Relaxed structures from a DFT study of atomic Cl adsorbed on bare AlN(10-10)

They can include metastable forms and reference structures, such as a clean host or a free molecule. Learned potentials proposed many of the starting structures, and made any amorphous part.

A slab (Al48ClN48, net moment 1 μB), relaxed in r2SCAN+rVV10 with the first 48 atoms held:
97
Lattice="10.556 0 0 -4.6852 8.7729 0 0 0 26" pbc="T T F"
N 8.3 0.931 5.001
N 0.482 2.393 5
N 3.22 3.856 5
N 5.958 5.318 5
N -1.861 6.78 5
N 0.877 8.242 5
Al 1.306 0.851 5.201
Al 4.044 2.313 5.201
Al 6.782 3.775 5.202
Al -1.037 5.237 5.201
Al 1.701 6.699 5.201
Al 4.439 8.161 5.201
Al 6.656 0.716 5.763
N 3.024 0.928 5.84
Al -1.162 2.178 5.763
N 5.762 2.39 5.841
Al 1.576 3.64 5.763
N -2.057 3.853 5.841
Al 4.313 5.102 5.763
N 0.681 5.315 5.84
Al -3.505 6.564 5.763
N 3.419 6.777 5.84
Al -0.767 8.026 5.763
N -4.399 8.239 5.84
N 6.92 0.221 7.64
N -0.898 1.683 7.64
N 1.84 3.146 7.64
N 4.577 4.608 7.64
N -3.241 6.07 7.64
N -0.503 7.532 7.64
Al -0.009 0.019 7.68
Al 2.728 1.482 7.68
Al 5.466 2.944 7.681
Al -2.352 4.406 7.681
Al 0.386 5.868 7.68
Al 3.123 7.33 7.68
Al 5.277 0.003 8.512
N 1.644 0.218 8.535
Al 8.015 1.465 8.512
N 4.381 1.681 8.535
Al 0.197 2.927 8.512
N 7.119 3.143 8.536
Al 2.934 4.389 8.512
N -0.699 4.605 8.535
Al 5.673 5.851 8.512
N 2.038 6.067 8.535
Al -2.146 7.314 8.512
N 4.777 7.529 8.535
Al 1.367 0.737 10.336
N 8.289 0.946 10.326
Al 4.113 2.199 10.339
N 0.472 2.412 10.326
Al 6.839 3.663 10.346
N 3.214 3.873 10.326
Al -0.977 5.124 10.345
N 5.949 5.342 10.326
Al 1.762 6.59 10.345
N -1.87 6.798 10.317
Al 4.495 8.04 10.339
N 0.861 8.263 10.325
Al 6.632 0.747 11.187
N 3.01 0.947 11.207
Al 9.367 2.219 11.171
N 5.747 2.415 11.221
Al 1.556 3.685 11.171
N 8.482 3.876 11.209
Al 4.301 5.14 11.187
N 0.671 5.342 11.208
Al -3.503 6.592 11.204
N 3.407 6.803 11.22
Al -0.791 8.04 11.204
N -4.407 8.261 11.207
N 6.929 0.196 13.029
Al 2.804 1.493 13.03
N 9.668 1.655 13.019
N 1.857 3.121 13.019
N 4.592 4.586 13.029
N -3.224 6.054 13.014
N -0.5 7.51 13.014
Al 5.81 8.736 13.03
Al 5.488 2.911 13.102
Al 8.209 4.381 13.086
Al 0.403 5.85 13.086
Al 3.138 7.294 13.102
N 1.682 0.145 13.638
Al 0.125 3.062 13.626
Al 5.208 0.096 13.682
Al 7.946 1.583 13.667
Al 2.874 4.512 13.667
Al 5.633 5.961 13.682
N -0.692 4.592 13.813
N 4.397 1.657 13.864
N 7.13 3.126 13.855
N 2.046 6.049 13.855
Al -2.128 7.28 13.919
N 4.787 7.503 13.864
Cl -2.032 7.093 16.04

A slab (Al48ClN48, net moment 1 μB), relaxed in r2SCAN+rVV10 with the first 48 atoms held:
97
Lattice="10.556 0 0 -4.6852 8.7729 0 0 0 26" pbc="T T F"
N 8.3 0.931 5.001
N 0.482 2.393 5
N 3.22 3.856 5
N 5.958 5.318 5
N -1.861 6.78 5
N 0.877 8.242 5
Al 1.306 0.851 5.201
Al 4.044 2.313 5.201
Al 6.782 3.775 5.202
Al -1.037 5.237 5.201
Al 1.701 6.699 5.201
Al 4.439 8.161 5.201
Al 6.656 0.716 5.763
N 3.024 0.928 5.84
Al -1.162 2.178 5.763
N 5.762 2.39 5.841
Al 1.576 3.64 5.763
N -2.057 3.853 5.841
Al 4.313 5.102 5.763
N 0.681 5.315 5.84
Al -3.505 6.564 5.763
N 3.419 6.777 5.84
Al -0.767 8.026 5.763
N -4.399 8.239 5.84
N 6.92 0.221 7.64
N -0.898 1.683 7.64
N 1.84 3.146 7.64
N 4.577 4.608 7.64
N -3.241 6.07 7.64
N -0.503 7.532 7.64
Al -0.009 0.019 7.68
Al 2.728 1.482 7.68
Al 5.466 2.944 7.681
Al -2.352 4.406 7.681
Al 0.386 5.868 7.68
Al 3.123 7.33 7.68
Al 5.277 0.003 8.512
N 1.644 0.218 8.535
Al 8.015 1.465 8.512
N 4.381 1.681 8.535
Al 0.197 2.927 8.512
N 7.119 3.143 8.536
Al 2.934 4.389 8.512
N -0.699 4.605 8.535
Al 5.673 5.851 8.512
N 2.038 6.067 8.535
Al -2.146 7.314 8.512
N 4.777 7.529 8.535
Al 1.376 0.736 10.339
N 8.29 0.95 10.326
Al 4.101 2.201 10.345
N 0.477 2.411 10.326
Al 6.842 3.662 10.345
N 3.212 3.881 10.326
Al -0.975 5.127 10.345
N 5.948 5.336 10.317
Al 1.757 6.578 10.339
N -1.876 6.801 10.325
Al 4.5 8.047 10.336
N 0.866 8.257 10.326
Al 6.629 0.757 11.171
N 3.009 0.953 11.22
Al -1.181 2.223 11.171
N 5.744 2.414 11.209
Al 1.563 3.678 11.187
N -2.066 3.88 11.208
Al 4.315 5.13 11.205
N 0.669 5.341 11.221
Al 7.028 6.579 11.203
N 3.412 6.799 11.207
Al -0.791 8.058 11.187
N 6.143 8.258 11.207
Al 0.066 0.031 13.029
N 6.931 0.193 13.019
N -0.88 1.659 13.019
N 1.855 3.124 13.029
N 4.595 4.593 13.015
N 7.32 6.048 13.012
Al 3.072 7.274 13.03
N -0.493 7.508 13.029
Al 2.75 1.449 13.102
Al 5.471 2.919 13.086
Al -2.334 4.388 13.086
Al 0.4 5.832 13.102
Al 7.943 1.6 13.626
N 4.816 7.456 13.638
Al 5.209 0.122 13.667
Al 0.137 3.05 13.667
Al 2.896 4.499 13.681
Al -2.215 7.407 13.682
N 7.126 3.13 13.812
N 1.659 0.195 13.864
N 4.392 1.664 13.855
N -0.691 4.587 13.855
Al 5.693 5.82 13.919
N 2.05 6.041 13.864
Cl 5.815 5.645 16.039
